Relaxed structures: amorphous C63H37 at 1.872 g/cm³

A learned potential made each cell by melting and quenching, and DFT then relaxed it at 0 K.

A cell of the glass, at a fixed density (C85H50), relaxed in r2SCAN+rVV10:
135
Lattice="9.8316 0 0 0 9.8316 0 0 0 9.8316" pbc="T T T"
C 7.985 3.624 0.026
C 4.299 2.284 0.292
H 9.228 5.364 0.418
C 7.242 6.174 0.614
C 2.153 5.11 0.696
C 0.021 0.777 0.857
H 7.827 7.051 0.924
H 4.89 7.386 0.906
C 6.98 1.614 0.966
C 0.319 9.162 0.986
H 4.979 2.233 1.135
C 2.932 2.537 1.063
C 1.625 6.388 1.07
C 4.021 9.394 1.063
C 5.613 9.454 1.146
C 7.316 2.906 1.23
C 5.151 5.005 1.357
C 2.412 3.938 1.519
H 4.349 5.721 1.536
C 4.819 8.246 1.556
H 9.638 2.709 1.717
C 2.502 1.521 1.824
C 6.483 5.646 1.81
C 6.32 0.705 1.867
H 4.91 4.126 1.941
C 3.152 0.204 2.058
C 0 1.701 2.076
H 9.784 6.384 2.244
C 0.415 8.389 2.233
C 0.931 6.918 2.274
H 2.386 9.312 2.35
H 6.219 6.536 2.383
C 7.126 3.404 2.556
H 4.683 8.029 2.611
H 9.07 1.485 2.822
C 1.375 1.716 2.775
C 7.171 4.745 2.78
C 2.293 4.071 2.932
H 3.336 5.904 2.917
H 8.102 9.737 2.856
H 3.764 0.325 2.973
C 6.25 1.021 3.207
H 5.327 2.783 3.225
H 9.654 4.14 3.348
H 1.369 0.836 3.393
H 7.897 8.178 3.431
C 9.807 8.769 3.522
C 6.338 2.492 3.574
H 4.702 4.285 3.584
C 2.584 5.447 3.575
C 1.657 2.897 3.735
C 1.509 6.527 3.672
C 8.393 9.124 3.71
H 8.584 5.743 3.903
H 5.895 8.853 3.87
C 0.478 3.731 4.102
C 7.592 5.29 4.074
H 0.674 6.141 4.264
C 6.173 9.823 4.279
H 5.684 6.244 4.368
C 1.992 7.726 4.433
H 8.44 1.867 4.55
H 7.034 7.329 4.47
C 1.029 8.775 4.51
C 4.474 4.393 4.629
C 6.709 6.329 4.706
H 3.25 0.523 4.821
H 7.773 4.46 4.756
C 3.313 5.258 4.925
C 7.617 9.683 4.923
H 5.451 0.231 5.064
C 6.2 2.78 5.096
C 1.174 0.121 5.198
H 0.308 0.761 5.186
C 2.175 2.381 5.192
C 3.072 7.713 5.259
C 2.432 0.891 5.448
C 8.042 1.26 5.362
H 3.131 2.865 5.392
C 5.208 3.731 5.543
C 0.408 3.952 5.468
C 3.735 6.53 5.608
H 2.657 4.761 5.657
H 9.149 5.771 5.71
H 6.71 6.224 5.788
H 8.873 7.345 5.82
H 3.307 8.589 5.854
C 6.848 1.918 5.955
H 8.814 1.213 6.13
H 6.517 8.3 6.143
C 1.166 2.942 6.152
C 9.511 4.898 6.207
C 7.433 8.883 6.253
H 2.806 0.823 6.483
C 4.533 6.548 6.725
C 8.532 7.887 6.696
C 5.08 4.089 6.977
H 9.416 8.445 7.039
C 6.322 1.249 7.122
H 4.649 7.512 7.213
C 0.769 2.63 7.429
C 5.024 5.442 7.444
C 7.138 0.005 7.454
C 9.247 4.742 7.543
H 1.798 6.691 7.56
H 0.669 0.522 7.655
H 8.111 0.405 7.803
C 5.233 1.677 7.88
C 4.961 3.085 7.944
C 8.045 6.996 7.856
C 9.673 3.48 8.108
C 0.935 1.392 8.274
C 8.481 5.725 8.305
H 2.602 4.346 8.457
C 6.553 8.971 8.524
H 1.964 1.217 8.615
C 1.86 6.389 8.598
C 6.936 7.651 8.569
H 0.736 8.889 8.713
H 3.446 8.972 8.688
C 5.445 5.657 8.832
C 4.713 1.044 9.142
H 7.257 3.443 9.056
C 2.287 5.178 9.07
C 9.221 2.884 9.298
C 4.7 3.428 9.295
C 6.301 6.61 9.35
C 4.055 9.537 9.39
C 0.023 1.591 9.492
C 5.569 9.575 9.475
C 1.408 7.172 9.715
C 0.797 8.421 9.686
H 7.209 1.233 9.813
C 5.07 4.647 9.758
C 8.25 5.211 9.765

A cell of the glass, at a fixed density (C85H50), relaxed in r2SCAN+rVV10:
135
Lattice="9.8316 0 0 0 9.8316 0 0 0 9.8316" pbc="T T T"
H 5.784 2.571 0.049
C 4.574 5.597 0.074
H 5.092 6.535 0.125
H 9.352 4.981 0.208
H 7.136 5.706 0.181
H 6.683 1.111 0.419
H 9.536 3.227 0.433
C 2.211 3.448 0.351
C 5.357 4.54 0.47
H 8.567 9.531 0.461
H 3.505 1.124 0.591
C 4.97 3.092 0.562
C 6.756 4.78 0.587
C 9.097 4.129 0.835
H 0.951 6.978 0.884
C 6.356 8.164 0.894
C 8.592 0.597 1.047
C 7.541 1.408 1.009
C 7.675 3.899 1.024
C 8.741 7.405 1.06
C 3.891 8.678 1.084
H 2.53 5.809 1.481
C 7.596 7.849 1.631
C 5.169 8.743 1.577
C 2.476 3.633 1.664
C 0.261 7.208 1.7
H 3.243 9.275 1.716
C 9.783 0.853 1.79
C 7.455 2.652 1.823
H 9.556 4.215 1.804
C 4.939 2.44 1.931
H 0.216 1.892 1.963
C 2.487 5.025 2.227
C 0.856 9.814 2.24
H 8.294 2.632 2.528
C 0.886 8.356 2.514
H 1.928 8.037 2.603
H 1.702 0.492 2.673
C 3.926 1.848 2.658
C 2.675 2.631 2.746
C 6.223 2.597 2.68
C 0.22 6.057 2.687
H 3.34 5.166 2.903
C 5.402 9.455 2.88
C 1.184 5.086 2.956
C 7.455 8.05 3.044
H 6.503 4.731 3.097
H 6.385 1.755 3.344
C 8.927 6.058 3.503
H 4.47 7.415 3.451
H 0.5 8.279 3.541
C 4.382 0.663 3.575
C 6.051 3.853 3.556
C 6.535 9.059 3.555
H 2.635 9.278 3.567
H 4.999 4.08 3.733
C 0.894 3.959 3.782
C 1.945 2.915 3.887
C 8.132 7.214 3.866
H 2.942 6.909 4.14
C 3.226 9.772 4.32
H 4.983 1.089 4.383
C 9.48 3.899 4.435
C 8.662 5.036 4.399
C 3.927 7.315 4.388
H 6.518 3.665 4.519
H 1.209 0.536 4.809
C 6.961 9.415 4.936
H 7.989 9.811 4.916
H 4.306 2.804 5.021
H 4.452 6.569 4.985
H 9.25 3.067 5.099
C 3.806 8.628 5.148
C 2.215 0.78 5.177
C 2.249 2.321 5.242
H 0.706 5.699 5.173
H 3.711 4.935 5.252
H 6.678 5.446 5.28
H 0.181 8.002 5.253
H 6.341 0.355 5.384
C 8.034 7.135 5.363
C 7.733 5.605 5.492
H 4.776 8.933 5.512
H 5.998 7.619 5.673
C 3.581 2.887 5.834
C 6.946 8.137 5.824
H 1.434 2.593 5.925
H 2.375 6.959 5.89
C 9.462 7.362 5.965
H 3.202 8.492 6.048
C 0.48 6.107 6.149
H 2.233 0.399 6.202
C 3.718 4.406 6.216
C 8.192 4.93 6.736
C 1.894 6.39 6.675
H 3.943 0.983 6.795
C 5.121 4.611 6.772
H 5.386 5.657 6.874
C 4.132 2.037 6.972
C 2.603 5.125 6.999
C 9.565 5.096 6.958
C 6.047 3.633 7.062
C 5.594 2.269 7.161
C 9.492 8.171 7.196
H 5.056 9.462 7.249
C 7.492 3.856 7.283
C 7.039 8.592 7.275
C 6.463 1.26 7.476
C 8.454 9.007 7.522
C 6.028 9.698 7.673
C 7.826 1.505 7.835
C 8.312 2.823 7.84
C 0.437 4.222 7.763
H 3.592 2.279 7.894
H 6.687 6.433 7.911
C 1.862 7.25 7.91
C 0.88 8.249 7.92
C 8.758 0.463 7.988
C 1.836 4.463 7.991
C 9.676 3.034 8.176
C 6.691 7.466 8.244
C 0.255 0.693 8.456
C 0.673 1.992 8.748
C 1.118 9.421 8.654
H 5.874 9.602 8.754
C 2.819 7.11 8.967
C 2.423 4.511 9.215
C 3.325 5.694 9.271
C 2.318 9.528 9.365
C 6.374 7.788 9.46
C 1.853 2.131 9.558
C 3.111 8.337 9.695
C 2.615 1 9.83
H 4.101 2.887 9.801
H 8.735 7.249 9.816

A cell of the glass, at a fixed density (C85H50), relaxed in r2SCAN+rVV10:
135
Lattice="9.8316 0 0 0 9.8316 0 0 0 9.8316" pbc="T T T"
H 3.197 8.446 0
H 6.575 4.922 0.229
C 0.253 6.337 0.163
H 5.657 2.574 0.335
C 7.149 4.023 0.388
C 5.194 7.731 0.419
C 3.999 1.194 0.49
H 0.227 4.01 0.635
C 7.567 6.902 0.602
C 2.692 4.561 0.749
C 0.213 2.933 0.792
H 8.036 4.286 0.948
C 6.221 3.054 1.127
C 2.916 3.158 1.086
H 9.355 0.214 1.188
H 9.065 8.381 1.397
H 1.648 1.459 1.503
C 1.522 2.546 1.511
C 0.599 6.388 1.546
H 6.848 9.474 1.542
H 6.797 2.246 1.587
H 2.611 5.245 1.569
H 4.919 4.653 1.812
H 1.633 6.603 1.756
C 5.16 7.922 1.819
C 4.115 1.331 1.874
H 1.922 9.029 1.896
C 9.004 9.322 1.935
C 7.317 6.713 2.01
C 9.337 2.716 2.146
C 5.239 3.648 2.117
H 8.959 1.719 2.28
C 3.905 2.789 2.276
C 7.604 9.668 2.285
H 8.55 3.414 2.425
C 9.655 6.158 2.643
C 6.044 7.073 2.555
C 4.184 8.655 2.56
C 4.032 0.265 2.762
C 0.856 2.941 2.829
C 8.255 6.143 2.896
C 1.466 8.879 2.87
H 0.987 4.001 3.02
H 5.699 3.759 3.103
C 0.146 9.313 3.06
H 2.424 5.712 3.234
C 7.289 0.449 3.438
H 6.28 0.788 3.643
H 0.389 6.09 3.56
C 3.56 7.883 3.581
H 1.084 2.369 3.721
C 3.498 2.989 3.709
C 2.145 8.102 3.818
C 5.691 6.719 3.877
C 3.738 0.618 4.1
C 2.491 5.335 4.239
C 7.83 5.642 4.167
C 9.606 0.042 4.256
H 9.222 4.049 4.312
C 8.341 0.72 4.355
H 7.166 3.138 4.382
C 4.419 7.12 4.384
C 3.068 4.124 4.499
C 3.624 1.907 4.597
C 6.553 5.88 4.621
H 3.611 9.648 4.791
C 1.493 7.443 4.89
C 8.771 4.801 4.964
C 0.645 0.61 5.245
C 8.498 1.758 5.226
H 9.623 5.385 5.297
C 1.899 6.144 5.263
H 1.67 0.33 5.385
C 7.498 2.825 5.382
H 0.662 7.924 5.376
H 5.438 4.301 5.471
H 6.044 8.758 5.749
C 9.828 1.682 5.789
H 6.594 2.431 5.848
C 5.966 5.196 5.836
C 4.209 6.96 5.791
C 3.056 3.716 5.858
C 3.427 2.377 5.991
C 8.095 4.041 6.099
H 5.839 0.692 6.242
C 5.436 9.52 6.226
H 9.272 6.756 6.266
H 0.438 2.392 6.476
C 4.999 6.101 6.457
C 1.823 5.652 6.594
H 2.511 8.049 6.675
H 8.85 3.716 6.815
C 3.585 7.908 6.789
C 4.245 9.262 6.756
C 2.495 4.456 6.899
C 6.988 4.74 6.875
H 2.322 0.121 7.041
H 7.788 1.039 7.029
C 3.428 1.838 7.27
H 5.993 2.804 7.319
C 9.555 6.57 7.287
C 3.319 0.373 7.43
H 9.424 9.322 7.502
C 0.985 6.168 7.645
C 7.305 5.896 7.801
C 5.036 6.473 7.816
C 6.349 3.662 7.881
C 7.937 0.982 8.103
C 4.07 7.408 8.137
H 1.19 1.004 8.223
C 2.617 3.99 8.225
C 8.522 6.415 8.202
H 5.462 4.107 8.337
C 9.113 0.032 8.4
C 3.168 2.694 8.414
H 6.479 9.255 8.429
H 3.229 0.087 8.472
H 5.804 1.057 8.474
C 6.235 6.437 8.5
H 0.363 2.947 8.572
C 6.668 0.449 8.742
C 8.265 2.301 8.781
C 7.382 3.313 8.918
C 0.418 0.876 8.973
C 1.231 5.899 9.028
H 8.787 9.108 9.118
C 9.689 2.28 9.294
C 2.246 4.89 9.33
C 4.061 7.927 9.426
C 8.729 6.591 9.616
C 6.364 7.118 9.715
H 4.338 0.308 9.821
H 0.913 0.391 9.82
H 6.77 0.479 9.825
C 3.389 2.3 9.766

A cell of the glass, at a fixed density (C85H50), relaxed in r2SCAN+rVV10:
135
Lattice="9.8316 0 0 0 9.8316 0 0 0 9.8316" pbc="T T T"
H 3.461 2.866 0.233
H 0.158 6.253 0.235
C 1.218 6.484 0.317
C 7.559 5.546 0.398
C 1.282 9.036 0.361
C 7.917 0.96 0.633
H 5.739 6.685 0.645
C 9.284 0.75 0.65
H 1.304 4.367 0.687
H 5.506 4.925 0.738
C 1.993 5.212 0.714
H 3.5 7.628 0.694
C 8.255 4.239 0.775
H 8.163 6.385 0.786
C 6.177 5.744 0.995
C 1.618 0.377 1.21
C 1.434 7.724 1.184
C 0.599 1.313 1.401
C 2.92 7.692 1.632
H 6.113 1.125 1.678
C 2.797 0.364 1.948
C 7.182 1.288 1.898
H 9.571 5.8 1.939
C 2.697 5.251 2.042
H 9.371 8.294 2.02
H 6.256 5.803 2.083
C 0.887 2.543 2.194
C 8.273 3.721 2.185
C 3.39 8.959 2.275
C 2.324 2.746 2.394
C 3.272 6.454 2.41
C 0.44 7.764 2.352
C 3.186 1.595 2.516
C 7.259 2.643 2.502
H 7.534 9.033 2.544
C 3.008 4.02 2.701
C 9.73 3.439 2.842
H 7.924 4.561 2.785
C 0.08 6.371 2.798
C 7.488 0.187 3.023
H 0.986 5.854 3.112
H 0.853 8.346 3.181
C 4.42 8.945 3.199
C 4.353 1.574 3.319
H 9.616 0.758 3.365
C 4.995 0.356 3.539
C 4.215 6.502 3.458
C 4.113 4.04 3.566
C 6.472 2.801 3.765
C 4.863 7.711 3.844
C 8.719 0.507 3.915
C 8.966 6.227 3.912
C 4.876 2.817 3.977
H 1.666 0.297 4.111
C 6.381 0.3 4.081
C 4.595 5.28 4.059
H 2.235 2.377 4.204
H 6.841 3.713 4.231
C 0.017 3.961 4.177
H 8.38 7.078 4.222
H 8.617 2.581 4.621
C 6.768 1.616 4.725
C 8.979 5.102 4.657
C 5.852 7.711 4.845
C 8.244 1.61 4.866
H 1.787 7.213 4.915
C 8.974 9.305 4.958
C 1.715 2.397 5.124
C 5.522 5.295 5.127
C 6.459 9.083 5.224
C 1.659 9.817 5.157
C 0.703 3.267 5.273
H 2.479 9.098 5.263
C 6.264 6.448 5.418
C 4.923 2.78 5.546
C 0.402 9.143 5.531
C 7.854 8.769 5.568
H 4.548 9.804 5.819
H 8.547 1.378 5.875
H 3.914 2.716 5.936
H 2.364 5.141 5.915
C 1.414 7.01 5.916
H 3.168 1.168 5.996
C 2.085 1.269 6
C 5.917 1.658 5.982
C 8.415 5.193 6.026
C 5.552 4.1 6.074
C 5.519 0.172 6.281
H 6.592 3.884 6.319
H 8.013 8.05 6.349
C 7.365 6.11 6.401
C 1.749 5.846 6.46
C 0.566 8.061 6.486
C 0.148 3.311 6.687
H 6.49 2.022 6.84
H 9.336 2.431 6.777
H 4.541 6.496 6.929
C 9.021 4.413 7.026
H 3.474 8.616 7.219
H 7.623 9.761 7.231
H 2.186 3.563 7.367
C 4.85 4.423 7.381
H 1.402 5.544 7.436
C 1.655 1.489 7.454
C 1.315 2.969 7.635
C 4.362 5.69 7.623
H 0.798 0.874 7.718
C 0.006 8.026 7.718
C 7.13 6.369 7.762
C 5.254 9.688 7.76
H 8.664 1.205 7.854
H 6.395 7.121 8.036
C 4.121 9.002 8.002
C 8.175 0.25 8.102
H 2.467 1.201 8.131
H 4.971 2.435 8.228
C 4.578 3.437 8.338
C 8.573 4.54 8.346
H 0.139 7.108 8.265
C 9.238 9.101 8.499
H 1.103 3.186 8.677
C 7.719 5.582 8.73
C 3.542 5.94 8.697
H 3.145 6.937 8.762
C 5.927 0.326 9.001
H 3.835 8.817 9.029
H 1.526 6.738 9.147
C 7.252 0.511 9.246
H 1.98 8.971 9.348
C 3.718 3.685 9.4
H 9.376 2.793 9.489
C 8.835 3.718 9.507
C 3.112 4.937 9.547
C 9.784 9.452 9.683
H 5.222 0.477 9.821

A cell of the glass, at a fixed density (C85H50), relaxed in r2SCAN+rVV10:
135
Lattice="9.8316 0 0 0 9.8316 0 0 0 9.8316" pbc="T T T"
C 2.34 5.522 0.011
H 9.676 1.83 0.195
C 4.863 5.166 0.161
H 6.24 7.669 0.2
H 8.784 5.368 0.265
H 6.892 5.591 0.251
H 4.782 1.476 0.65
C 0.963 5.141 0.578
C 0.52 3.643 0.905
C 3.514 4.994 0.858
C 7.257 0.291 0.951
C 6.759 2.827 0.978
C 6.133 5.34 1.011
H 2.344 7.419 0.986
H 9.269 3.813 1.079
H 3.358 3.932 1.065
H 8.982 6.915 1.115
H 8.247 9.72 1.05
C 6.252 7.756 1.288
H 1.306 0.549 1.532
C 7.377 1.668 1.537
H 9.46 8.982 1.531
C 6.643 4.061 1.626
H 3.52 5.5 1.831
C 6.386 9.152 1.792
H 5.384 9.583 1.863
C 0.75 5.731 1.99
C 9.232 6.401 2.033
C 6.13 6.577 1.958
C 2.079 1.01 2.133
C 1.089 3.363 2.204
H 8.466 5.655 2.21
H 1.532 6.445 2.232
C 1.999 2.361 2.508
H 1.873 8.24 2.456
C 9.383 8.715 2.568
C 8.151 1.832 2.694
C 3.01 0.176 2.769
C 2.817 8.612 2.827
H 6.816 9.135 2.79
C 7.14 4.12 2.929
C 0.8 4.576 3.045
C 9.263 7.462 2.992
C 2.98 2.811 3.425
C 7.871 3.031 3.364
H 9.591 4.452 3.384
C 6.268 6.399 3.43
C 3.723 7.791 3.429
C 4.094 0.713 3.54
H 3.558 6.718 3.468
C 9.078 1.099 3.621
C 4.093 2.106 3.748
C 9.545 9.592 3.683
H 5.649 3.425 3.834
C 6.924 5.213 3.85
C 4.881 8.313 4.06
C 4.99 9.685 4.199
C 1.586 4.639 4.305
H 7.079 0.308 4.424
C 2.615 3.799 4.362
H 0.754 6.836 4.414
C 5.931 7.361 4.421
C 9.653 7.4 4.395
C 5.098 2.841 4.571
C 9.24 1.867 4.742
C 8.357 2.936 4.661
C 0.007 8.818 4.791
C 6.133 0.44 4.984
H 1.927 0.822 5.041
H 8.976 6.89 5.081
C 7.267 5.017 5.193
C 5.841 1.842 5.299
H 0.111 1.654 5.524
H 4.751 4.876 5.495
H 2.085 7.172 5.534
C 7.917 3.813 5.614
C 3.074 3.489 5.735
C 4.578 3.82 5.716
C 1.28 5.097 5.738
C 6.528 7.287 5.734
H 3.081 2.412 5.858
H 0.216 5.238 5.922
C 2.326 0.415 5.961
C 7.088 6.052 6.137
H 3.334 0.686 6.241
C 2.088 6.309 6.197
C 0.221 9.042 6.241
H 3.137 6.04 6.346
C 6.261 9.686 6.376
C 1.888 3.962 6.526
H 4.07 8.681 6.6
H 9.353 9.798 6.6
C 5.662 2.019 6.664
H 9.755 8.118 6.726
C 6.699 8.363 6.657
C 1.631 9.384 6.701
C 5.196 3.282 6.95
C 8.152 3.529 6.924
H 9.119 1.544 7.078
H 1.698 6.611 7.163
C 5.919 0.78 7.324
C 7.725 5.896 7.385
C 1.44 3.172 7.502
C 8.832 2.414 7.641
C 3.682 8.49 7.584
H 2.091 2.331 7.74
C 8.305 4.662 7.706
C 7.558 8.23 7.77
C 2.346 8.698 7.837
H 4.985 3.706 7.915
C 8.165 7.002 8.114
C 0.182 3.153 8.345
H 4.376 8.053 8.289
H 8.156 2.084 8.438
C 9.384 4.497 8.498
C 8 9.309 8.61
C 5.835 0.649 8.756
H 2.434 5.12 8.828
H 4.062 1.869 8.907
C 9.341 6.893 8.912
C 1.699 8.022 8.925
C 0.274 8.063 8.983
C 9.317 9.258 8.992
C 6.977 0.227 9.332
H 4.832 5.996 9.279
H 5.041 4.277 9.393
H 9.772 0.272 9.484
C 4.593 1.098 9.476
C 9.672 5.54 9.457
H 3.897 0.257 9.566
H 3.541 7.278 9.619
H 1.556 2.082 9.66
C 0.578 2.57 9.702
H 6.357 2.732 9.809
C 2.488 7.086 9.795

A cell of the glass, at a fixed density (C86H50), relaxed in r2SCAN+rVV10:
136
Lattice="9.8682 0 0 0 9.8682 0 0 0 9.8682" pbc="T T T"
C 2.852 0.199 0.022
H 2.074 3.767 0.092
C 1.527 0.941 0.311
H 8.539 6.869 0.334
H 9.758 9.338 0.266
H 8.879 3.533 0.635
C 6.488 6.885 0.646
C 4.334 8.074 0.648
H 3.499 2.918 0.724
C 0.57 5.583 0.884
C 0.444 0.098 0.955
C 2.495 3.273 0.963
C 1.719 6.365 1.005
C 3.39 9.194 0.978
C 5.675 7.929 1.051
C 7.877 6.878 1.225
C 1.65 2.104 1.373
H 5.238 1.216 1.545
C 9.389 1.113 1.61
C 0.205 2.307 1.716
C 9.217 3.499 1.674
C 8.012 0.838 1.841
C 5.822 2.073 1.844
H 2.587 4.001 1.774
C 7.577 9.357 1.796
C 8.168 5.552 1.891
C 8.345 8.188 1.862
C 7.158 2.021 1.996
H 5.288 3.004 1.99
C 9.606 4.971 1.953
H 2.171 6.526 1.973
C 6.207 8.892 1.996
H 6.195 4.762 2.139
C 7.264 4.602 2.169
C 0.693 9.228 2.157
H 2.135 1.682 2.259
C 7.904 3.267 2.439
C 3.192 9.438 2.5
C 9.6 8.325 2.559
H 3.571 0.591 2.659
H 0.194 5.085 2.931
C 5.483 9.097 3.102
C 1.789 9.391 3.117
C 4.156 8.526 3.192
H 5.703 6.252 3.575
C 3.79 7.258 3.645
H 1.636 0.465 3.66
C 0.174 7.754 3.742
H 5.742 0.025 3.798
H 3.104 2.144 3.767
C 4.652 6.142 3.817
C 8.254 3.068 3.895
H 8.992 2.272 4.018
C 2.447 7.09 4.071
C 1.527 8.256 4.104
H 7.541 0.559 4.247
H 8.691 3.985 4.238
C 4.193 4.92 4.318
H 7.482 7.303 4.329
H 7.391 2.831 4.5
C 1.958 5.891 4.547
C 9.522 6.718 4.486
C 2.776 4.739 4.589
C 3.161 2.344 4.85
C 5.063 3.922 4.818
C 8.165 6.572 4.752
H 6.119 4.15 4.886
H 9.045 0.064 5.028
C 0.591 5.776 4.963
C 2.278 3.547 5.091
H 1.521 8.657 5.131
C 7.968 0.202 5.182
C 4.608 2.654 5.181
H 2.809 1.448 5.364
H 4.947 8.592 5.447
H 7.557 9.075 5.388
H 5.143 0.648 5.542
H 5.848 6.605 5.503
C 5.425 1.675 5.733
C 0.134 4.666 5.653
C 7.754 5.765 5.778
C 1.06 3.573 5.858
C 7.718 1.115 6.32
C 8.671 4.76 6.27
C 6.461 6.295 6.351
H 3.959 7.572 6.415
C 6.621 1.88 6.524
C 4.538 8.486 6.455
H 3.858 9.316 6.632
H 1.262 7.74 6.749
H 3.375 6.198 6.751
H 5.857 5.569 6.881
H 8.506 1.147 7.048
C 0.784 2.777 6.979
H 2.356 4.835 7.064
H 3.609 2.138 7.162
C 6.695 7.52 7.204
C 8.414 3.868 7.31
H 0.257 5.596 7.4
H 8.796 7.135 7.376
C 5.677 8.461 7.411
C 2.926 5.615 7.547
C 9.416 2.951 7.679
H 4.727 4.489 7.714
C 7.98 7.778 7.672
H 2.561 8.473 7.74
C 1.595 1.918 7.815
C 6.405 2.684 7.799
C 1.662 7.87 7.756
C 2.942 1.646 7.85
C 7.132 3.904 8.079
C 5.906 9.551 8.294
C 4.004 4.964 8.377
C 0.678 5.764 8.362
C 1.931 6.485 8.378
H 0.926 8.394 8.36
C 8.238 8.91 8.406
C 4.991 0.765 8.53
H 9.253 9.203 8.607
C 3.554 0.729 8.726
C 5.518 2.104 8.659
C 9.459 2.131 8.844
H 7.856 5.642 8.794
C 7.207 9.74 8.772
H 3.581 4.139 8.949
C 6.97 5.031 8.88
C 0.845 1.551 8.956
C 4.66 5.947 9.28
H 7.384 0.73 9.394
H 9.105 4.677 9.378
H 8.627 2.049 9.517
H 5.18 2.694 9.507
C 0.1 5.296 9.463
C 6.012 5.877 9.597
C 2.44 6.703 9.742
C 3.847 6.981 9.811
